Relaxed structures: Si/Si0.15625Ge0.75Sn0.09375 on Si0.75Ge0.25(001)

Each layer is strained to the substrate's lattice, and an alloy is one quasirandom cell.

Bulk Si0.15625Ge0.75Sn0.09375, strained in its (001) plane (24 Ge, 5 Si and 3 Sn atoms), relaxed in r2SCAN+rVV10:
32
Lattice="7.7584 0 0 0 7.7584 0 0 0 11.712" pbc="T T T"
Ge 3.938 0.009 0.745
Ge 3.917 3.866 0.71
Si 7.727 3.883 0.69
Ge 7.704 7.75 0.721
Ge 1.913 0.054 2.066
Ge 1.899 3.825 2.057
Ge 5.867 3.906 2.198
Si 5.858 7.744 2.204
Ge 1.818 1.93 3.532
Si 5.922 1.912 3.524
Si 5.856 5.861 3.632
Sn 1.933 5.828 3.655
Sn 3.894 1.859 4.994
Ge 7.716 1.931 5.087
Ge 4.02 5.918 5.111
Ge 7.649 5.821 5.193
Ge 7.714 0.019 6.614
Ge 7.721 3.854 6.6
Sn 3.889 3.939 6.675
Ge 3.93 7.716 6.699
Si 5.845 0.002 8.093
Ge 1.919 7.744 8.07
Ge 1.825 3.886 8.151
Ge 5.913 3.869 8.18
Ge 5.841 1.891 9.527
Ge 5.854 5.859 9.535
Ge 1.917 1.918 9.563
Ge 1.901 5.835 9.575
Ge 3.91 1.926 10.968
Ge 7.727 1.94 11.017
Ge 3.895 5.827 10.981
Ge 7.739 5.814 11.026

A superlattice of the two layers (34 Ge, 57 Si and 5 Sn atoms), relaxed in r2SCAN:
96
Lattice="7.7584 0 0 0 7.7584 0 0 0 33.7383" pbc="T T T"
Si 7.732 0.018 0.65
Si 7.724 3.86 0.647
Si 3.903 7.695 0.733
Si 3.913 3.945 0.75
Si 1.917 3.896 2.001
Si 1.92 7.742 2.003
Si 5.837 0.009 2.056
Si 5.842 3.87 2.069
Si 1.938 1.94 3.343
Si 5.823 1.937 3.406
Si 1.912 5.818 3.374
Si 5.845 5.821 3.395
Si 0.015 1.939 4.725
Si 3.867 1.939 4.719
Si 3.875 5.819 4.706
Si 0.004 5.819 4.753
Si 0.007 0.006 6.08
Si 0.006 3.873 6.081
Si 3.875 3.882 6.063
Si 3.874 7.756 6.063
Si 1.943 0 7.42
Si 5.817 0.003 7.413
Si 1.945 3.879 7.422
Si 5.816 3.876 7.416
Si 1.943 1.938 8.764
Si 5.817 1.938 8.767
Si 1.942 5.82 8.761
Si 5.819 5.82 8.763
Si 0.004 1.94 10.112
Si 3.877 1.936 10.111
Si 0.006 5.819 10.108
Si 3.876 5.823 10.108
Si 3.872 3.879 11.444
Si 3.875 0 11.462
Si 0.01 3.882 11.458
Si 0.007 7.756 11.458
Si 1.94 0.003 12.822
Si 1.95 3.877 12.815
Si 5.811 3.884 12.774
Si 5.822 7.754 12.794
Si 5.82 1.95 14.112
Si 5.809 5.809 14.134
Si 1.943 1.943 14.18
Si 1.951 5.817 14.166
Si 3.919 1.937 15.488
Si 7.724 1.973 15.485
Si 3.896 5.823 15.517
Si 7.744 5.785 15.468
Ge 7.695 7.747 16.816
Ge 3.944 0.015 16.913
Ge 3.916 3.865 16.893
Si 7.73 3.891 16.852
Ge 1.893 0.052 18.203
Ge 1.896 3.827 18.232
Ge 5.873 3.909 18.367
Si 5.875 7.743 18.352
Ge 1.807 1.921 19.686
Si 5.933 1.908 19.68
Sn 1.933 5.839 19.814
Si 5.865 5.866 19.791
Sn 3.893 1.857 21.14
Ge 7.715 1.93 21.253
Ge 4.024 5.925 21.268
Ge 7.652 5.823 21.357
Ge 7.713 0.019 22.778
Sn 3.888 3.937 22.83
Ge 7.72 3.855 22.764
Ge 3.932 7.723 22.858
Ge 1.92 7.745 24.231
Si 5.844 0.004 24.254
Ge 1.823 3.886 24.317
Ge 5.911 3.867 24.345
Ge 1.913 1.914 25.729
Ge 5.845 1.886 25.694
Ge 1.897 5.84 25.74
Ge 5.854 5.864 25.699
Ge 3.91 1.924 27.128
Ge 3.893 5.828 27.14
Ge 7.726 1.926 27.195
Ge 7.737 5.827 27.2
Ge 3.935 0.009 28.617
Ge 3.916 3.865 28.574
Si 7.72 3.883 28.556
Ge 7.706 7.748 28.647
Ge 1.895 3.823 29.909
Ge 1.94 0.057 29.98
Ge 5.862 3.901 30.063
Si 5.825 7.739 30.107
Si 5.9 1.924 31.408
Ge 1.846 1.958 31.418
Sn 1.949 5.799 31.533
Si 5.823 5.836 31.514
Ge 7.718 1.938 32.935
Sn 3.901 1.95 32.94
Ge 4.007 5.811 33.049
Ge 7.641 5.82 33.036
